Relaxed structures from a DFT study of the Pd adatom on Pd/Si-terminated Fe2P-type Pd2Si(0001)

They can include metastable forms and reference structures, such as a clean host or a free molecule. Learned potentials proposed many of the starting structures, and made any amorphous part.

The clean face (18 Pd and 9 Si atoms), relaxed in r2SCAN with the first 13 atoms held:
27
Lattice="6.4714 0 0 3.2357 5.6044 0 0 0 24" pbc="T T F"
Si 0 0 6.5
Pd 3.924 0 6.5
Pd 1.273 2.206 6.5
Pd 4.509 3.399 6.5
Pd 1.713 0 8.251
Pd 5.615 1.483 8.251
Si 3.236 1.868 8.251
Si 6.471 3.736 8.251
Pd 2.379 4.121 8.251
Si 0 0 10.001
Pd 3.924 0 10.001
Pd 1.273 2.206 10.001
Pd 4.509 3.399 10.001
Si 3.236 1.868 11.659
Si 6.471 3.736 11.659
Pd 1.705 0 11.774
Pd 5.619 1.476 11.774
Pd 2.383 4.128 11.774
Pd 3.949 0 13.507
Pd 1.261 2.184 13.507
Pd 4.497 3.42 13.507
Si 0 0 13.602
Si 3.236 1.868 14.923
Si 6.471 3.736 14.923
Pd 1.784 0 15.23
Pd 5.579 1.545 15.23
Pd 2.343 4.059 15.23

A slab (54 Pd and 27 Si atoms), relaxed in r2SCAN with the first 39 atoms held:
81
Lattice="9.7071 -5.6044 0 9.7071 5.6044 0 0 0 24" pbc="T T F"
Pd 10.98 -3.399 6.5
Pd 7.745 -2.206 6.5
Pd 14.216 -2.206 6.5
Si 0 0 6.5
Pd 3.925 0 6.5
Si 6.471 0 6.5
Pd 10.396 0 6.5
Si 12.943 0 6.5
Pd 16.867 0 6.5
Pd 7.745 2.206 6.5
Pd 14.216 2.206 6.5
Pd 10.98 3.399 6.5
Pd 8.851 -4.121 8.251
Si 6.471 -3.736 8.251
Si 3.236 -1.868 8.251
Si 9.707 -1.868 8.251
Pd 5.615 -1.483 8.251
Pd 12.086 -1.483 8.251
Pd 1.713 0 8.251
Pd 8.184 0 8.251
Pd 14.656 0 8.251
Pd 5.615 1.483 8.251
Pd 12.086 1.483 8.251
Si 3.236 1.868 8.251
Si 9.707 1.868 8.251
Si 6.471 3.736 8.251
Pd 8.851 4.121 8.251
Pd 10.98 -3.399 10.001
Pd 7.745 -2.206 10.001
Pd 14.216 -2.206 10.001
Si 0 0 10.001
Pd 3.925 0 10.001
Si 6.471 0 10.001
Pd 10.396 0 10.001
Si 12.943 0 10.001
Pd 16.867 0 10.001
Pd 7.745 2.206 10.001
Pd 14.216 2.206 10.001
Pd 10.98 3.399 10.001
Si 6.471 -3.736 11.66
Si 3.236 -1.868 11.66
Si 9.707 -1.868 11.66
Si 3.236 1.868 11.66
Si 9.707 1.868 11.66
Si 6.471 3.736 11.66
Pd 8.855 -4.128 11.775
Pd 5.619 -1.476 11.775
Pd 12.091 -1.476 11.775
Pd 1.704 0 11.775
Pd 8.176 0 11.775
Pd 14.647 0 11.775
Pd 5.619 1.476 11.775
Pd 12.091 1.476 11.775
Pd 8.855 4.128 11.775
Pd 10.968 -3.42 13.508
Pd 7.733 -2.184 13.508
Pd 14.204 -2.184 13.508
Pd 3.949 0 13.508
Pd 10.42 0 13.508
Pd 16.892 0 13.508
Pd 7.733 2.184 13.508
Pd 14.204 2.184 13.508
Pd 10.968 3.42 13.508
Si 0 0 13.601
Si 6.471 0 13.601
Si 12.943 0 13.601
Si 6.471 -3.736 14.926
Si 3.236 -1.868 14.926
Si 9.707 -1.868 14.926
Si 3.236 1.868 14.926
Si 9.707 1.868 14.926
Si 6.471 3.736 14.926
Pd 8.816 -4.06 15.231
Pd 5.58 -1.544 15.231
Pd 12.051 -1.544 15.231
Pd 1.783 0 15.231
Pd 8.255 0 15.231
Pd 14.726 0 15.231
Pd 5.58 1.544 15.231
Pd 12.051 1.544 15.231
Pd 8.816 4.06 15.231

A slab (55 Pd and 27 Si atoms), relaxed in r2SCAN with the first 39 atoms held:
82
Lattice="9.7071 -5.6044 0 9.7071 5.6044 0 0 0 24" pbc="T T F"
Pd 10.98 -3.399 6.5
Pd 7.745 -2.206 6.5
Pd 14.216 -2.206 6.5
Si 0 0 6.5
Pd 3.925 0 6.5
Si 6.471 0 6.5
Pd 10.396 0 6.5
Si 12.943 0 6.5
Pd 16.867 0 6.5
Pd 7.745 2.206 6.5
Pd 14.216 2.206 6.5
Pd 10.98 3.399 6.5
Pd 8.851 -4.121 8.251
Si 6.471 -3.736 8.251
Si 3.236 -1.868 8.251
Si 9.707 -1.868 8.251
Pd 5.615 -1.483 8.251
Pd 12.086 -1.483 8.251
Pd 1.713 0 8.251
Pd 8.184 0 8.251
Pd 14.656 0 8.251
Pd 5.615 1.483 8.251
Pd 12.086 1.483 8.251
Si 3.236 1.868 8.251
Si 9.707 1.868 8.251
Si 6.471 3.736 8.251
Pd 8.851 4.121 8.251
Pd 10.98 -3.399 10.001
Pd 7.745 -2.206 10.001
Pd 14.216 -2.206 10.001
Si 0 0 10.001
Pd 3.925 0 10.001
Si 6.471 0 10.001
Pd 10.396 0 10.001
Si 12.943 0 10.001
Pd 16.867 0 10.001
Pd 7.745 2.206 10.001
Pd 14.216 2.206 10.001
Pd 10.98 3.399 10.001
Si 6.477 -3.74 11.684
Si 3.228 -1.862 11.654
Si 9.708 -1.875 11.683
Pd 5.623 1.469 11.74
Si 3.238 1.862 11.656
Si 9.706 1.878 11.654
Si 6.475 3.731 11.656
Pd 8.862 -4.139 11.822
Pd 5.598 -1.467 11.779
Pd 12.092 -1.485 11.772
Pd 1.7 -0.009 11.766
Pd 8.179 0.024 11.779
Pd 14.655 -0.006 11.772
Pd 12.087 1.483 11.756
Pd 8.865 4.127 11.766
Pd 11.114 -3.475 13.55
Pd 7.726 -2.173 13.474
Pd 14.229 -2.228 13.506
Pd 16.867 -0.153 13.549
Pd 10.435 0.017 13.47
Pd 3.928 0.129 13.528
Pd 14.182 2.181 13.47
Pd 7.631 2.268 13.529
Pd 10.957 3.441 13.515
Si 6.468 0.006 13.568
Si 12.945 -0.003 13.576
Si 9.723 5.577 13.629
Si 9.738 -1.89 14.818
Si 16.182 1.831 14.818
Si 3.245 -1.835 14.879
Si 9.674 1.877 14.878
Pd 8.815 -4.059 15.164
Pd 5.574 -1.575 15.18
Pd 12.035 -1.476 15.235
Pd 8.285 -0.01 15.18
Pd 14.676 0.048 15.234
Pd 12.033 1.576 15.208
Si 3.313 1.912 15.205
Si 6.395 3.692 15.204
Pd 1.806 0.002 15.293
Pd 5.672 1.384 15.299
Pd 8.803 4.042 15.293
Pd 14.237 -2.24 16.718

A slab (55 Pd and 27 Si atoms), relaxed in r2SCAN with the first 39 atoms held:
82
Lattice="9.7071 -5.6044 0 9.7071 5.6044 0 0 0 24" pbc="T T F"
Pd 10.98 -3.399 6.5
Pd 7.745 -2.206 6.5
Pd 14.216 -2.206 6.5
Si 0 0 6.5
Pd 3.925 0 6.5
Si 6.471 0 6.5
Pd 10.396 0 6.5
Si 12.943 0 6.5
Pd 16.867 0 6.5
Pd 7.745 2.206 6.5
Pd 14.216 2.206 6.5
Pd 10.98 3.399 6.5
Pd 8.851 -4.121 8.251
Si 6.471 -3.736 8.251
Si 3.236 -1.868 8.251
Si 9.707 -1.868 8.251
Pd 5.615 -1.483 8.251
Pd 12.086 -1.483 8.251
Pd 1.713 0 8.251
Pd 8.184 0 8.251
Pd 14.656 0 8.251
Pd 5.615 1.483 8.251
Pd 12.086 1.483 8.251
Si 3.236 1.868 8.251
Si 9.707 1.868 8.251
Si 6.471 3.736 8.251
Pd 8.851 4.121 8.251
Pd 10.98 -3.399 10.001
Pd 7.745 -2.206 10.001
Pd 14.216 -2.206 10.001
Si 0 0 10.001
Pd 3.925 0 10.001
Si 6.471 0 10.001
Pd 10.396 0 10.001
Si 12.943 0 10.001
Pd 16.867 0 10.001
Pd 7.745 2.206 10.001
Pd 14.216 2.206 10.001
Pd 10.98 3.399 10.001
Si 6.474 -3.728 11.648
Si 12.934 -3.738 11.648
Si 9.714 1.862 11.646
Si 6.472 3.736 11.623
Si 3.236 -1.868 11.689
Si 9.707 -1.868 11.673
Pd 8.887 -4.111 11.767
Pd 5.602 -1.47 11.786
Pd 12.059 -1.457 11.768
Pd 1.708 -0.018 11.785
Pd 8.175 -0.037 11.767
Pd 14.642 -0.02 11.764
Pd 5.639 1.481 11.764
Pd 12.105 1.488 11.786
Pd 8.841 4.143 11.764
Pd 11.031 -3.447 13.531
Pd 7.679 -2.225 13.531
Pd 14.101 -2.238 13.463
Pd 3.963 0.089 13.521
Pd 10.413 0.069 13.531
Pd 16.897 0.117 13.463
Pd 7.833 2.121 13.462
Pd 14.273 2.128 13.521
Pd 10.885 3.387 13.52
Si 9.707 -5.599 13.618
Si 6.476 -0.003 13.618
Si 12.939 -0.002 13.619
Si 6.473 3.736 14.624
Si 3.236 -1.868 14.788
Si 9.708 -1.868 14.835
Si 16.168 1.839 15.066
Si 3.267 1.874 15.066
Si 9.688 1.891 15.067
Pd 5.552 -1.551 15.238
Pd 1.803 -0.02 15.238
Pd 12.06 1.571 15.239
Pd 8.832 -4.052 15.256
Pd 12.037 -1.534 15.256
Pd 8.253 -0.018 15.257
Pd 14.722 -0.041 15.262
Pd 5.619 1.559 15.26
Pd 8.785 4.086 15.26
Pd 6.476 3.735 16.836
